In2PbBr6 (R3)

This crystal was modelled from Ga2PbBr6 (R3; itself a constructed crystal) by replacing Ga by In.

Structure relaxed by HSE06+D3 in the program VASP. Also run on that structure: rSCAN (GPAW). Relaxed separately: r2SCAN+D3(BJ) (our DFT code) and the machine-learned potential PET-OMat-S+D3(BJ).

Computing times, on virtual CPUs of a shared AMD EPYC server
Method | k-points | One run
HSE06+D3 (VASP) | 2×2×2 | not given
r2SCAN+D3(BJ) (our DFT code) | 4×4×4 | 60 s on 1 CPU
rSCAN (GPAW) | 4×4×4 | not given
HSEsol (our DFT code) | 3×3×3 | 48 s on 2 CPUs
PET-OMat-S+D3(BJ) | n/a | under 1 s on 1 CPU
One run is the wall time to compute the 9-atom cell from scratch, at fixed geometry with those k-points, plus any analysis of its bands, orbitals and charges, which differs between methods. Semilocal runs correct the energies, forces and stresses of HSE06+D3 (VASP) for a coarse k-mesh, and a single run's time leaves them out.

Spin-orbit coupling is left out of the properties listed below, though the crystal holds Pb. The formation energy's elemental references include the Br2 molecule. HSE06+D3 (VASP): In tests on layered crystals, this functional mostly had a layer's own lattice within 1%, but put the layers 2 to 3% too far apart. The HSE06+D3 k-mesh is coarse, which can put its gap about 0.1 eV off.

Trigonal, R3 (No. 146, hexagonal axes), with a = 7.224 Å, c = 23.205 Å
In 3a (0, 0, 0.2744), 3a (0, 0, 0.3909)
Br 9b (0.0105, 0.3141, 0.0928), 9b (0.3530, 0.3247, 0.2400)
Pb 3a (0, 0, 0.9996)

Pb has 6 Br at 3.11 Å.

At 0 K, HSE06+D3 finds no imaginary vibration at the zone centre.

Property | Method and value
Band gap (eV) | HSE06+D3 gives 2.86, r2SCAN+D3(BJ) gives 2.34, rSCAN gives 2.36
Formation energy (eV/atom) | r2SCAN+D3(BJ) gives −1.090, PET-OMat-S+D3(BJ) gives −1.017
Volume per atom (Å³) | HSE06+D3 gives 38.84, r2SCAN+D3(BJ) gives 36.05, PET-OMat-S+D3(BJ) gives 35.73
Bulk modulus (GPa) | PET-OMat-S+D3(BJ) gives 9
Harmonic-mean electron mass (m_e) | r2SCAN+D3(BJ) gives 0.503
Harmonic-mean hole mass (m_e) | r2SCAN+D3(BJ) gives 1.34

In HSE06+D3 the gap is direct; the valence edge is mainly Br p; the conduction edge is mainly In s and Br p. vdW-DF2 typically makes a semiconductor's gap 1.0 eV too narrow. VdW-DF2 in the program VASP disagrees on the band gap, giving 1.42 eV. Local-orbital LDA in the program CP2K disagrees on the harmonic-mean hole mass, giving 0.93 m_e.